Relaxed point defects in Nb5Si3 (I4/mcm)

Each is one defect in a periodic cell, named by the atoms that it adds and removes. Nearby atoms may have rearranged, and its site needn't be the most stable one. Unless it was free, the lattice is the bulk crystal's, which may come from another functional.

One interstitial O atom (Nb10OSi6), relaxed in r2SCAN with the lattice free:
17
Lattice="-6.6381 0 0 -6.6381 -6.6381 0 16.5954 16.5953 5.9972" pbc="T T T"
Nb -9.912 -3.377 0.047
Nb -6.593 -0.058 0.047
Si -9.059 -5.843 0.112
Si -4.127 -0.911 0.112
Nb -2.115 -1.217 1.816
Nb -4.433 1.101 1.816
Nb -1.005 2.211 1.794
Nb 1.095 4.311 1.794
Si -3.274 3.261 3.045
Si 0.045 6.58 3.045
O 3.364 6.58 3.045
Nb 2.205 5.421 4.275
Nb 4.523 7.739 4.275
Nb 7.733 8.849 4.297
Nb 5.633 10.949 4.297
Si 10.855 12.365 5.979
Si 9.149 14.071 5.979
